Relaxed structures: Pm-3m YPt3(110) on Pmn21 Ag3PS4(100)

6 cells of YPt3(110) on 3 of Ag3PS4(100), with [1-11] along [010]; the film is strained by −2.8% and −3.2% in the plane and +3.3% along its normal. The learned potential PET-MAD placed the film on the substrate, for up to three pairs of terminations. DFT then relaxed up to 6 Å on each side of the interface, with the rest of the substrate held and the rest of the film rigid, and the same atoms of each slab alone.

The interface (54 Ag, 18 P, 72 Pt, 72 S and 24 Y atoms), relaxed in r2SCAN+rVV10:
240
Lattice="0 6.8547 0 -19.4661 0 0 0 0 48" pbc="T T F"
S -17.16 4.721 7.202
S -10.672 4.721 7.202
S -4.183 4.721 7.202
Ag -16.828 2.482 7.817
Ag -10.339 2.482 7.817
Ag -3.85 2.482 7.817
S -14.209 5.432 8.535
S -7.72 5.432 8.535
S -1.231 5.432 8.535
P -16.23 5.496 8.825
P -9.741 5.496 8.825
P -3.252 5.496 8.825
S -17.081 0.536 9.083
S -10.592 0.536 9.083
S -4.103 0.536 9.083
Ag -13.18 0.552 9.503
Ag -6.692 0.552 9.503
Ag -0.203 0.552 9.503
S -16.779 4.559 10.607
S -10.29 4.559 10.607
S -3.801 4.559 10.607
Ag -15.918 2.122 10.666
Ag -9.43 2.122 10.666
Ag -2.941 2.122 10.666
Ag -19.328 4.883 10.776
Ag -12.839 4.883 10.776
Ag -6.35 4.883 10.776
S -13.479 2.406 11.09
S -6.99 2.406 11.09
S -0.501 2.406 11.09
P -19.299 1.339 12.744
S -17.26 1.321 12.744
P -12.811 1.339 12.744
S -10.771 1.321 12.744
P -6.322 1.339 12.744
S -4.282 1.321 12.744
Ag -16.243 5.852 12.744
Ag -9.754 5.852 12.744
Ag -3.265 5.852 12.744
S -13.677 6.331 12.744
S -7.188 6.331 12.744
S -0.699 6.331 12.744
S -13.446 2.363 14.419
S -6.957 2.363 14.419
S -0.468 2.363 14.419
Ag -19.129 4.81 14.431
Ag -12.64 4.81 14.431
Ag -6.152 4.81 14.431
Ag -15.885 2.045 14.836
Ag -9.396 2.045 14.836
Ag -2.907 2.045 14.836
S -16.69 4.492 14.848
S -10.201 4.492 14.848
S -3.712 4.492 14.848
S -16.921 0.523 16.523
S -10.432 0.523 16.523
S -3.943 0.523 16.523
Ag -12.999 1.003 16.523
Ag -6.51 1.003 16.523
Ag -0.021 1.003 16.523
P -16.055 5.516 16.523
S -14.015 5.534 16.523
P -9.566 5.516 16.523
S -7.527 5.534 16.523
P -3.078 5.516 16.523
S -1.038 5.534 16.523
Ag -15.885 2.045 18.209
Ag -9.396 2.045 18.209
Ag -2.907 2.045 18.209
S -16.69 4.492 18.198
S -10.201 4.492 18.198
S -3.712 4.492 18.198
S -13.446 2.363 18.626
S -6.957 2.363 18.626
S -0.468 2.363 18.626
Ag -19.129 4.81 18.614
Ag -12.64 4.81 18.614
Ag -6.152 4.81 18.614
P -19.299 1.339 20.301
S -17.26 1.321 20.301
P -12.811 1.339 20.301
S -10.771 1.321 20.301
P -6.322 1.339 20.301
S -4.282 1.321 20.301
Ag -16.243 5.852 20.301
Ag -9.754 5.852 20.301
Ag -3.265 5.852 20.301
S -13.677 6.331 20.301
S -7.188 6.331 20.301
S -0.699 6.331 20.301
S -13.446 2.363 21.976
S -6.957 2.363 21.976
S -0.468 2.363 21.976
Ag -19.129 4.81 21.988
Ag -12.64 4.81 21.988
Ag -6.152 4.81 21.988
Ag -15.885 2.045 22.393
Ag -9.396 2.045 22.393
Ag -2.907 2.045 22.393
S -16.69 4.492 22.405
S -10.201 4.492 22.405
S -3.712 4.492 22.405
Ag -12.663 0.619 23.724
Ag -6.233 0.61 23.671
Ag -0.12 0.845 23.999
S -10.207 0.487 24.131
S -16.944 0.579 24.13
P -9.493 5.402 24.126
P -3.067 5.419 24.146
P -16.121 5.545 24.1
S -14.077 5.466 24.13
S -7.447 5.297 24.154
S -1.004 5.338 24.19
S -3.764 0.517 24.256
S -13.219 2.476 25.423
Ag -2.318 2.2 25.506
Ag -15.777 2.24 25.613
S -7.099 1.827 25.786
S -10.196 4.443 25.778
S -3.739 4.361 25.751
S -16.829 4.567 25.793
Ag -9.723 1.931 26.214
Ag -6.244 4.243 26.155
Ag -12.668 5.33 26.185
S -19.343 1.967 26.393
Ag -19.436 4.596 26.465
P -12.834 1.895 27.318
S -11.525 0.34 27.584
P -6.792 0.997 27.616
Ag -15.852 5.929 27.633
S -4.779 1.331 28.035
S -7.139 5.854 27.992
S -1.358 6.269 27.979
S -14.678 1.496 28.15
P -0.738 1.475 28.247
S -2.124 2.995 28.341
S -11.961 3.552 28.297
Ag -9.489 5.008 28.425
S -8.427 2.129 28.696
Ag -3.772 5.796 28.812
Ag -5.393 3.601 28.87
Ag -18.315 5.646 28.872
Ag -13.421 5.726 28.948
S -17.325 1.849 29.076
Pt -19.244 1.186 30.278
Pt -7.843 3.596 30.319
Pt -6.269 5.743 30.3
Pt -14.162 1.214 30.405
Pt -9.511 1.163 30.394
Pt -4.54 1.228 30.363
Pt -2.997 3.426 30.384
Pt -17.446 3.627 30.44
Pt -15.832 5.709 30.364
Pt -1.338 5.889 30.354
Pt -12.684 3.452 30.454
Pt -11.014 5.875 30.46
Y -16.643 1.189 31.705
Y -7.01 1.254 31.724
Y -0.505 3.544 31.726
Pt -2.096 1.266 31.843
Y -10.248 3.526 31.8
Pt -8.598 5.787 31.847
Y -3.766 5.812 31.827
Pt -11.834 1.219 31.913
Pt -15.057 3.507 31.898
Pt -5.36 3.547 31.866
Pt -18.322 5.811 31.853
Y -13.446 5.782 31.918
Pt -19.114 1.247 33.22
Pt -4.562 1.248 33.24
Pt -1.303 5.803 33.222
Pt -14.294 1.224 33.297
Pt -9.403 1.233 33.32
Pt -17.523 3.504 33.286
Pt -12.646 3.505 33.332
Pt -7.788 3.513 33.284
Pt -2.92 3.532 33.289
Pt -15.917 5.805 33.312
Pt -6.198 5.838 33.259
Pt -11.008 5.796 33.355
Pt -6.974 1.239 34.748
Pt -0.498 3.515 34.745
Pt -16.724 1.23 34.753
Y -11.844 1.227 34.82
Y -2.104 1.234 34.773
Y -15.1 3.517 34.812
Pt -10.216 3.511 34.782
Y -5.355 3.533 34.789
Y -18.35 5.801 34.794
Pt -13.475 5.8 34.799
Y -8.587 5.799 34.806
Pt -3.732 5.82 34.761
Pt -19.15 1.229 36.272
Pt -14.277 1.238 36.269
Pt -9.417 1.229 36.272
Pt -4.543 1.238 36.269
Pt -17.521 3.523 36.269
Pt -12.661 3.514 36.272
Pt -7.788 3.523 36.269
Pt -2.928 3.514 36.272
Pt -15.906 5.799 36.272
Pt -11.032 5.808 36.269
Pt -6.172 5.799 36.272
Pt -1.299 5.808 36.269
Y -16.712 1.234 37.73
Y -6.979 1.234 37.73
Y -10.223 3.519 37.73
Y -0.49 3.519 37.73
Y -13.468 5.804 37.73
Y -3.734 5.804 37.73
Pt -11.845 1.235 37.833
Pt -2.112 1.235 37.833
Pt -15.089 3.52 37.833
Pt -5.356 3.52 37.833
Pt -18.333 5.805 37.833
Pt -8.6 5.805 37.833
Pt -19.16 1.212 39.353
Pt -9.427 1.212 39.353
Pt -14.264 1.257 39.352
Pt -4.531 1.257 39.352
Pt -17.509 3.542 39.352
Pt -12.671 3.497 39.353
Pt -7.775 3.542 39.352
Pt -2.938 3.497 39.353
Pt -15.915 5.782 39.353
Pt -11.02 5.827 39.352
Pt -6.182 5.782 39.353
Pt -1.287 5.827 39.352
Pt -16.712 1.234 40.547
Pt -6.979 1.234 40.547
Pt -10.223 3.518 40.547
Pt -0.49 3.518 40.547
Pt -13.468 5.803 40.547
Pt -3.735 5.803 40.547
Y -11.848 1.236 40.804
Y -2.115 1.236 40.804
Y -15.093 3.521 40.804
Y -5.36 3.521 40.804
Y -18.337 5.806 40.804
Y -8.604 5.806 40.804

The strained slab of Pm-3m YPt3(110) alone (72 Pt and 24 Y atoms), relaxed in r2SCAN+rVV10:
96
Lattice="0 6.8547 0 -19.4661 0 0 0 0 24" pbc="T T F"
Pt -19.162 1.164 6.82
Pt -14.248 1.227 6.819
Pt -9.429 1.164 6.82
Pt -4.515 1.227 6.819
Pt -12.674 3.449 6.82
Pt -2.941 3.449 6.82
Pt -17.492 3.512 6.819
Pt -7.76 3.512 6.819
Pt -15.918 5.734 6.82
Pt -6.185 5.734 6.82
Pt -11.004 5.797 6.819
Pt -1.271 5.797 6.819
Y -16.706 1.195 8.132
Y -6.973 1.195 8.132
Y -10.217 3.48 8.132
Y -0.484 3.48 8.132
Y -13.461 5.765 8.132
Y -3.728 5.765 8.132
Pt -11.839 1.195 8.25
Pt -2.106 1.195 8.25
Pt -15.083 3.48 8.25
Pt -5.35 3.48 8.25
Pt -18.328 5.765 8.25
Pt -8.595 5.765 8.25
Pt -19.14 1.196 9.701
Pt -14.271 1.193 9.7
Pt -9.407 1.196 9.701
Pt -4.538 1.193 9.7
Pt -17.516 3.478 9.7
Pt -12.652 3.481 9.701
Pt -7.783 3.478 9.7
Pt -2.919 3.481 9.701
Pt -15.896 5.766 9.701
Pt -11.027 5.763 9.7
Pt -6.163 5.766 9.701
Pt -1.294 5.763 9.7
Pt -16.707 1.194 11.151
Y -11.84 1.194 11.194
Pt -6.974 1.194 11.151
Y -2.107 1.194 11.194
Y -15.084 3.479 11.194
Pt -10.218 3.479 11.151
Y -5.351 3.479 11.194
Pt -0.485 3.479 11.151
Y -18.328 5.764 11.194
Pt -13.462 5.764 11.151
Y -8.595 5.764 11.194
Pt -3.729 5.764 11.151
Pt -19.144 1.189 12.656
Pt -14.271 1.198 12.652
Pt -9.411 1.189 12.656
Pt -4.537 1.198 12.652
Pt -17.515 3.483 12.652
Pt -12.655 3.474 12.656
Pt -7.782 3.483 12.652
Pt -2.922 3.474 12.656
Pt -15.899 5.759 12.656
Pt -11.026 5.768 12.652
Pt -6.166 5.759 12.656
Pt -1.293 5.768 12.652
Y -16.706 1.194 14.114
Y -6.973 1.194 14.114
Y -10.217 3.479 14.114
Y -0.484 3.479 14.114
Y -13.462 5.764 14.114
Y -3.728 5.764 14.114
Pt -11.839 1.195 14.217
Pt -2.106 1.195 14.217
Pt -15.083 3.48 14.217
Pt -5.35 3.48 14.217
Pt -18.327 5.765 14.217
Pt -8.594 5.765 14.217
Pt -19.154 1.172 15.737
Pt -14.258 1.217 15.735
Pt -9.421 1.172 15.737
Pt -4.525 1.217 15.735
Pt -17.503 3.502 15.735
Pt -12.665 3.457 15.737
Pt -7.769 3.502 15.735
Pt -2.932 3.457 15.737
Pt -15.909 5.742 15.737
Pt -6.176 5.742 15.737
Pt -11.014 5.787 15.735
Pt -1.281 5.787 15.735
Pt -16.706 1.193 16.931
Pt -6.973 1.193 16.931
Pt -10.217 3.478 16.931
Pt -0.484 3.478 16.931
Pt -13.462 5.763 16.931
Pt -3.729 5.763 16.931
Y -11.842 1.196 17.188
Y -2.109 1.196 17.188
Y -15.087 3.481 17.188
Y -5.354 3.481 17.188
Y -18.331 5.765 17.188
Y -8.598 5.765 17.188

The interface (54 Ag, 18 P, 72 Pt, 72 S and 24 Y atoms), relaxed in r2SCAN+rVV10:
240
Lattice="0 6.8547 0 -19.4661 0 0 0 0 48" pbc="T T F"
S -17.16 4.721 6.871
S -10.672 4.721 6.871
S -4.183 4.721 6.871
Ag -16.828 2.482 7.485
Ag -10.339 2.482 7.485
Ag -3.85 2.482 7.485
S -14.209 5.432 8.203
S -7.72 5.432 8.203
S -1.231 5.432 8.203
P -16.23 5.496 8.493
P -9.741 5.496 8.493
P -3.252 5.496 8.493
S -17.081 0.536 8.752
S -10.592 0.536 8.752
S -4.103 0.536 8.752
Ag -13.18 0.552 9.171
Ag -6.692 0.552 9.171
Ag -0.203 0.552 9.171
Ag -15.918 2.122 10.335
Ag -9.43 2.122 10.335
Ag -2.941 2.122 10.335
S -16.779 4.559 10.275
S -10.29 4.559 10.275
S -3.801 4.559 10.275
Ag -19.328 4.883 10.444
Ag -12.839 4.883 10.444
Ag -6.35 4.883 10.444
S -13.479 2.406 10.759
S -6.99 2.406 10.759
S -0.501 2.406 10.759
P -19.299 1.339 12.412
S -17.26 1.321 12.412
P -12.811 1.339 12.412
S -10.771 1.321 12.412
P -6.322 1.339 12.412
S -4.282 1.321 12.412
Ag -16.243 5.852 12.412
Ag -9.754 5.852 12.412
Ag -3.265 5.852 12.412
S -13.677 6.331 12.412
S -7.188 6.331 12.412
S -0.699 6.331 12.412
S -13.446 2.363 14.087
S -6.957 2.363 14.087
S -0.468 2.363 14.087
Ag -19.129 4.81 14.099
Ag -12.64 4.81 14.099
Ag -6.152 4.81 14.099
Ag -15.885 2.045 14.504
Ag -9.396 2.045 14.504
Ag -2.907 2.045 14.504
S -16.69 4.492 14.516
S -10.201 4.492 14.516
S -3.712 4.492 14.516
S -16.921 0.523 16.191
S -10.432 0.523 16.191
S -3.943 0.523 16.191
Ag -12.999 1.003 16.191
Ag -6.51 1.003 16.191
Ag -0.021 1.003 16.191
P -16.055 5.516 16.191
S -14.015 5.534 16.191
P -9.566 5.516 16.191
S -7.527 5.534 16.191
P -3.078 5.516 16.191
S -1.038 5.534 16.191
Ag -15.885 2.045 17.878
Ag -9.396 2.045 17.878
Ag -2.907 2.045 17.878
S -16.69 4.492 17.866
S -10.201 4.492 17.866
S -3.712 4.492 17.866
S -13.446 2.363 18.294
S -6.957 2.363 18.294
S -0.468 2.363 18.294
Ag -19.129 4.81 18.283
Ag -12.64 4.81 18.283
Ag -6.152 4.81 18.283
P -19.299 1.339 19.969
S -17.26 1.321 19.969
P -12.811 1.339 19.969
S -10.771 1.321 19.969
P -6.322 1.339 19.969
S -4.282 1.321 19.969
Ag -16.243 5.852 19.969
Ag -9.754 5.852 19.969
Ag -3.265 5.852 19.969
S -13.677 6.331 19.969
S -7.188 6.331 19.969
S -0.699 6.331 19.969
S -13.446 2.363 21.645
S -6.957 2.363 21.645
S -0.468 2.363 21.645
Ag -19.129 4.81 21.656
Ag -12.64 4.81 21.656
Ag -6.152 4.81 21.656
Ag -15.885 2.045 22.061
Ag -9.396 2.045 22.061
Ag -2.907 2.045 22.061
S -16.69 4.492 22.073
S -10.201 4.492 22.073
S -3.712 4.492 22.073
Ag -6.312 0.636 23.436
Ag -0.065 0.635 23.45
Ag -12.497 0.941 23.542
S -14.044 5.717 23.647
S -16.994 0.567 23.711
P -16.084 5.577 23.726
S -3.772 0.497 23.828
P -9.497 5.422 23.804
P -3.089 5.417 23.806
S -7.458 5.26 23.891
S -1.041 5.252 23.867
S -10.083 0.552 23.966
Ag -15.9 2.17 25.262
S -10.226 4.408 25.448
S -3.916 4.376 25.379
S -13.434 2.243 25.537
S -0.546 2.186 25.471
S -16.685 4.626 25.46
Ag -12.755 4.753 25.524
S -6.475 1.75 25.855
Ag -9.034 2.048 25.914
Ag -3.075 2.022 25.872
Ag -19.187 4.801 26.038
Ag -6.54 4.253 26.12
P -13.043 1.321 27.344
P -0.028 1.533 27.311
S -17.404 1.79 27.44
S -13.878 6.266 27.441
Ag -2.509 4.622 27.542
S -4.002 0.38 27.569
Ag -9.641 6.065 27.619
Ag -16.556 6.318 27.56
P -6.017 0.917 27.731
S -11.033 1.371 27.718
S -7.088 5.928 27.88
S -0.458 6.421 27.876
Ag -11.777 4.318 28.056
S -8.504 2.874 28.417
Ag -16.398 3.937 28.593
Ag -4.959 3.975 28.591
S -14.061 2.519 28.741
S -0.816 2.878 28.665
Pt -16.713 1.442 29.634
Pt -6.607 2.024 29.571
Pt -18.552 5.533 29.601
Pt -3.503 6.26 29.614
Pt -13.182 6.144 29.66
Pt -9.745 4.257 29.789
Y -9.493 1.388 30.565
Y -6.207 5.927 30.648
Y -19.211 1.314 30.803
Y -2.857 3.545 30.769
Y -15.846 5.87 30.842
Y -12.566 3.619 30.869
Pt -14.255 1.368 31.007
Pt -4.528 1.37 31.088
Pt -17.503 3.616 31.142
Pt -1.306 5.852 31.15
Pt -11.005 6.017 31.197
Pt -7.721 3.663 31.288
Pt -6.99 1.307 32.341
Pt -3.751 5.868 32.349
Pt -16.722 1.308 32.403
Pt -2.117 1.341 32.43
Pt -15.042 3.628 32.434
Pt -0.492 3.566 32.431
Pt -5.309 3.655 32.416
Pt -18.317 5.898 32.434
Pt -13.453 5.917 32.412
Pt -8.57 5.992 32.375
Pt -11.796 1.408 32.452
Pt -10.177 3.607 32.463
Pt -6.151 5.922 33.842
Pt -19.125 1.329 33.891
Pt -9.372 1.351 33.874
Pt -12.641 3.646 33.91
Pt -2.909 3.623 33.881
Pt -15.87 5.907 33.899
Y -14.262 1.346 33.952
Y -4.542 1.335 33.957
Y -17.501 3.62 33.98
Y -7.753 3.632 34.033
Y -11.005 5.926 33.994
Y -1.296 5.903 33.974
Pt -16.695 1.339 35.434
Pt -11.828 1.339 35.434
Pt -6.962 1.339 35.434
Pt -2.095 1.339 35.434
Pt -15.073 3.624 35.434
Pt -10.206 3.624 35.434
Pt -5.34 3.624 35.434
Pt -0.473 3.624 35.434
Pt -18.317 5.909 35.434
Pt -13.451 5.909 35.434
Pt -8.584 5.909 35.434
Pt -3.718 5.909 35.434
Y -19.133 1.333 36.886
Y -9.4 1.333 36.886
Y -12.644 3.618 36.886
Y -2.911 3.618 36.886
Y -15.889 5.903 36.886
Y -6.156 5.903 36.886
Pt -14.272 1.325 36.981
Pt -4.539 1.325 36.981
Pt -17.517 3.61 36.981
Pt -7.783 3.61 36.981
Pt -11.028 5.895 36.981
Pt -1.295 5.895 36.981
Pt -11.841 1.319 38.429
Pt -2.108 1.319 38.429
Pt -16.676 1.368 38.445
Pt -6.943 1.368 38.445
Pt -15.085 3.604 38.429
Pt -5.352 3.604 38.429
Pt -10.187 3.653 38.445
Pt -0.454 3.653 38.445
Pt -18.329 5.889 38.429
Pt -13.431 5.938 38.445
Pt -8.596 5.889 38.429
Pt -3.699 5.938 38.445
Pt -19.089 1.4 39.764
Pt -9.356 1.4 39.764
Pt -12.6 3.685 39.764
Pt -2.867 3.685 39.764
Pt -15.844 5.97 39.764
Pt -6.111 5.97 39.764
Y -14.252 1.346 40.126
Y -4.519 1.346 40.126
Y -17.496 3.631 40.126
Y -7.763 3.631 40.126
Y -11.008 5.916 40.126
Y -1.275 5.916 40.126
Pt -11.577 1.694 41.165
Pt -1.844 1.694 41.165
Pt -14.821 3.979 41.165
Pt -5.088 3.979 41.165
Pt -18.066 6.264 41.165
Pt -8.333 6.264 41.165

The strained slab of Pm-3m YPt3(110) alone (72 Pt and 24 Y atoms), relaxed in r2SCAN+rVV10:
96
Lattice="0 6.8547 0 -19.4661 0 0 0 0 25.6" pbc="T T F"
Pt -16.419 1.671 7.103
Pt -6.685 1.671 7.103
Pt -9.93 3.956 7.103
Pt -0.197 3.956 7.103
Pt -13.174 6.24 7.103
Pt -3.441 6.24 7.103
Y -19.092 1.338 8.118
Y -9.359 1.338 8.118
Y -12.603 3.623 8.118
Y -2.87 3.623 8.118
Y -15.847 5.908 8.118
Y -6.114 5.908 8.118
Pt -14.179 1.405 8.503
Pt -4.446 1.405 8.503
Pt -17.423 3.69 8.503
Pt -7.69 3.69 8.503
Pt -10.934 5.975 8.503
Pt -1.201 5.975 8.503
Pt -16.661 1.329 9.795
Pt -6.928 1.329 9.795
Pt -11.767 1.383 9.802
Pt -2.034 1.383 9.802
Pt -10.172 3.614 9.795
Pt -0.439 3.614 9.795
Pt -15.012 3.667 9.802
Pt -5.279 3.667 9.802
Pt -13.417 5.899 9.795
Pt -3.684 5.899 9.795
Pt -18.256 5.952 9.802
Pt -8.523 5.952 9.802
Pt -19.102 1.327 11.25
Pt -9.369 1.327 11.25
Pt -12.613 3.612 11.25
Pt -2.88 3.612 11.25
Pt -15.858 5.896 11.25
Pt -6.125 5.896 11.25
Y -14.232 1.333 11.359
Y -4.499 1.333 11.359
Y -17.476 3.618 11.359
Y -7.743 3.618 11.359
Y -10.988 5.903 11.359
Y -1.254 5.903 11.359
Pt -16.668 1.331 12.798
Pt -11.801 1.331 12.798
Pt -6.935 1.331 12.798
Pt -2.068 1.331 12.798
Pt -15.046 3.615 12.798
Pt -10.179 3.615 12.798
Pt -5.312 3.615 12.798
Pt -0.446 3.615 12.798
Pt -18.29 5.9 12.798
Pt -13.423 5.9 12.798
Pt -8.557 5.9 12.798
Pt -3.69 5.9 12.798
Y -19.106 1.324 14.25
Y -9.373 1.324 14.25
Y -12.617 3.609 14.25
Y -2.884 3.609 14.25
Y -15.861 5.894 14.25
Y -6.128 5.894 14.25
Pt -14.245 1.316 14.345
Pt -4.512 1.316 14.345
Pt -17.489 3.601 14.345
Pt -7.756 3.601 14.345
Pt -11.001 5.886 14.345
Pt -1.267 5.886 14.345
Pt -11.813 1.31 15.793
Pt -2.08 1.31 15.793
Pt -16.649 1.359 15.809
Pt -6.915 1.359 15.809
Pt -15.058 3.595 15.793
Pt -10.16 3.644 15.809
Pt -5.325 3.595 15.793
Pt -0.427 3.644 15.809
Pt -18.302 5.88 15.793
Pt -13.404 5.929 15.809
Pt -8.569 5.88 15.793
Pt -3.671 5.929 15.809
Pt -19.061 1.391 17.128
Pt -9.328 1.391 17.128
Pt -12.573 3.676 17.128
Pt -2.84 3.676 17.128
Pt -15.817 5.961 17.128
Pt -6.084 5.961 17.128
Y -14.225 1.338 17.49
Y -4.492 1.338 17.49
Y -17.469 3.623 17.49
Y -7.736 3.623 17.49
Y -10.98 5.908 17.49
Y -1.247 5.908 17.49
Pt -11.55 1.685 18.529
Pt -1.817 1.685 18.529
Pt -14.794 3.97 18.529
Pt -5.061 3.97 18.529
Pt -18.038 6.255 18.529
Pt -8.305 6.255 18.529

The interface (54 Ag, 18 P, 72 Pt, 72 S and 24 Y atoms), relaxed in r2SCAN+rVV10:
240
Lattice="0 6.8547 0 -19.4661 0 0 0 0 48" pbc="T T F"
S -17.16 4.721 7.024
S -10.672 4.721 7.024
S -4.183 4.721 7.024
Ag -16.828 2.482 7.638
Ag -10.339 2.482 7.638
Ag -3.85 2.482 7.638
S -14.209 5.432 8.356
S -7.72 5.432 8.356
S -1.231 5.432 8.356
P -16.23 5.496 8.646
P -9.741 5.496 8.646
P -3.252 5.496 8.646
S -17.081 0.536 8.905
S -10.592 0.536 8.905
S -4.103 0.536 8.905
Ag -13.18 0.552 9.325
Ag -6.692 0.552 9.325
Ag -0.203 0.552 9.325
S -16.779 4.559 10.428
S -10.29 4.559 10.428
S -3.801 4.559 10.428
Ag -15.918 2.122 10.488
Ag -9.43 2.122 10.488
Ag -2.941 2.122 10.488
Ag -19.328 4.883 10.597
Ag -12.839 4.883 10.597
Ag -6.35 4.883 10.597
S -13.479 2.406 10.912
S -6.99 2.406 10.912
S -0.501 2.406 10.912
P -19.299 1.339 12.565
S -17.26 1.321 12.565
P -12.811 1.339 12.565
S -10.771 1.321 12.565
P -6.322 1.339 12.565
S -4.282 1.321 12.565
Ag -16.243 5.852 12.565
Ag -9.754 5.852 12.565
Ag -3.265 5.852 12.565
S -13.677 6.331 12.565
S -7.188 6.331 12.565
S -0.699 6.331 12.565
S -13.446 2.363 14.24
S -6.957 2.363 14.24
S -0.468 2.363 14.24
Ag -19.129 4.81 14.252
Ag -12.64 4.81 14.252
Ag -6.152 4.81 14.252
Ag -15.885 2.045 14.657
Ag -9.396 2.045 14.657
Ag -2.907 2.045 14.657
S -16.69 4.492 14.669
S -10.201 4.492 14.669
S -3.712 4.492 14.669
S -16.921 0.523 16.344
S -10.432 0.523 16.344
S -3.943 0.523 16.344
Ag -12.999 1.003 16.344
Ag -6.51 1.003 16.344
Ag -0.021 1.003 16.344
P -16.055 5.516 16.344
S -14.015 5.534 16.344
P -9.566 5.516 16.344
S -7.527 5.534 16.344
P -3.078 5.516 16.344
S -1.038 5.534 16.344
Ag -15.885 2.045 18.031
Ag -9.396 2.045 18.031
Ag -2.907 2.045 18.031
S -16.69 4.492 18.019
S -10.201 4.492 18.019
S -3.712 4.492 18.019
S -13.446 2.363 18.448
S -6.957 2.363 18.448
S -0.468 2.363 18.448
Ag -19.129 4.81 18.436
Ag -12.64 4.81 18.436
Ag -6.152 4.81 18.436
P -19.299 1.339 20.122
S -17.26 1.321 20.122
P -12.811 1.339 20.122
S -10.771 1.321 20.122
P -6.322 1.339 20.122
S -4.282 1.321 20.122
Ag -16.243 5.852 20.122
Ag -9.754 5.852 20.122
Ag -3.265 5.852 20.122
S -13.677 6.331 20.122
S -7.188 6.331 20.122
S -0.699 6.331 20.122
S -13.446 2.363 21.798
S -6.957 2.363 21.798
S -0.468 2.363 21.798
Ag -19.129 4.81 21.809
Ag -12.64 4.81 21.809
Ag -6.152 4.81 21.809
Ag -15.885 2.045 22.214
Ag -9.396 2.045 22.214
Ag -2.907 2.045 22.214
S -16.69 4.492 22.226
S -10.201 4.492 22.226
S -3.712 4.492 22.226
Ag -6.435 0.626 23.602
Ag -19.193 0.665 23.566
Ag -12.833 0.696 23.628
S -3.904 0.564 23.878
P -15.999 5.438 23.948
P -3.084 5.536 23.889
S -16.717 0.519 24.008
S -10.301 0.522 23.99
S -13.963 5.308 24.037
S -7.522 5.318 24.003
S -1.047 5.432 23.973
P -9.57 5.454 23.966
Ag -2.833 2.247 25.428
S -6.711 2.439 25.386
S -0.361 2.253 25.54
S -3.881 4.597 25.545
Ag -9.222 2.085 25.72
S -16.695 4.475 25.659
S -10.232 4.454 25.654
S -13.341 1.825 25.926
Ag -15.801 2.032 25.981
Ag -12.762 4.261 26.167
Ag -19.154 4.746 26.151
Ag -6.303 5.478 26.287
Ag -3.393 6.437 27.147
P -6.155 2.053 27.278
P -0.057 1.411 27.371
Ag -15.711 6.141 27.42
S -10.623 0.916 27.706
S -4.132 1.858 27.661
S -0.848 6.338 27.703
P -12.726 1.131 27.833
S -17.477 1.304 27.763
S -7.308 0.381 27.899
Ag -9.352 5.15 28.005
S -13.303 5.857 28.02
S -6.653 3.762 28.386
S -0.822 2.538 28.92
Ag -10.739 3.055 29.161
Ag -17.758 5.866 29.28
S -15.056 2.205 29.81
Ag -4.946 0.876 29.879
Pt -7.316 6.361 30.009
Y -11.134 0.065 30.437
Y -17.799 2.481 30.422
Y -1.483 0.208 30.494
Y -14.357 4.822 30.465
Y -7.87 2.354 30.573
Y -4.836 4.743 30.569
Pt -15.94 0.23 30.817
Pt -12.848 2.351 30.794
Pt -9.455 4.748 30.762
Pt -19.43 4.704 30.941
Pt -3.063 2.522 30.958
Pt -18.49 0.202 32.003
Pt -10.393 2.375 32.026
Pt -11.973 4.71 32
Pt -16.834 4.773 32.013
Pt -2.326 4.792 32.133
Pt -13.531 0.089 32.154
Pt -8.817 0.141 32.185
Pt -3.844 0.146 32.184
Pt -0.631 2.408 32.197
Pt -15.272 2.515 32.228
Pt -5.503 2.486 32.151
Pt -7.149 4.7 32.162
Pt -11.19 0.146 33.622
Y -6.323 0.164 33.576
Pt -1.423 0.164 33.638
Pt -7.949 2.42 33.599
Pt -17.68 2.462 33.588
Pt -14.419 4.746 33.607
Pt -4.717 4.753 33.637
Y -16.056 0.151 33.671
Y -12.776 2.455 33.663
Y -3.066 2.466 33.73
Y -9.603 4.686 33.681
Y -19.276 4.756 33.694
Pt -18.47 0.172 35.147
Pt -13.618 0.161 35.139
Pt -8.743 0.153 35.131
Pt -3.895 0.16 35.138
Pt -15.236 2.445 35.102
Pt -10.367 2.428 35.149
Pt -5.53 2.435 35.137
Pt -16.851 4.723 35.135
Pt -7.126 4.739 35.128
Pt -0.615 2.453 35.156
Pt -12.007 4.731 35.155
Pt -2.252 4.75 35.158
Pt -16.047 0.16 36.618
Y -11.18 0.159 36.628
Pt -6.314 0.16 36.618
Y -1.447 0.159 36.628
Y -17.669 2.444 36.628
Pt -12.803 2.445 36.618
Y -7.936 2.444 36.628
Pt -3.07 2.445 36.618
Pt -19.291 4.73 36.618
Y -14.425 4.729 36.628
Pt -9.558 4.73 36.618
Y -4.691 4.729 36.628
Pt -18.478 0.155 38.094
Pt -13.618 0.166 38.096
Pt -8.745 0.155 38.094
Pt -3.885 0.166 38.096
Pt -15.234 2.44 38.094
Pt -5.501 2.44 38.094
Pt -10.374 2.451 38.096
Pt -0.641 2.451 38.096
Pt -16.863 4.736 38.096
Pt -11.989 4.725 38.094
Pt -7.129 4.736 38.096
Pt -2.256 4.725 38.094
Pt -11.184 0.162 39.58
Pt -1.451 0.162 39.58
Pt -17.673 2.447 39.58
Pt -7.94 2.447 39.58
Pt -14.429 4.732 39.58
Pt -4.696 4.732 39.58
Y -16.049 0.161 39.654
Y -6.316 0.161 39.654
Y -12.805 2.446 39.654
Y -3.072 2.446 39.654
Y -19.294 4.731 39.654
Y -9.561 4.731 39.654
Pt -13.598 0.132 40.98
Pt -3.865 0.132 40.98
Pt -18.508 0.198 40.978
Pt -8.774 0.198 40.978
Pt -10.353 2.417 40.98
Pt -0.62 2.417 40.98
Pt -15.263 2.482 40.978
Pt -5.53 2.482 40.978
Pt -16.842 4.702 40.98
Pt -7.109 4.702 40.98
Pt -12.019 4.767 40.978
Pt -2.286 4.767 40.978
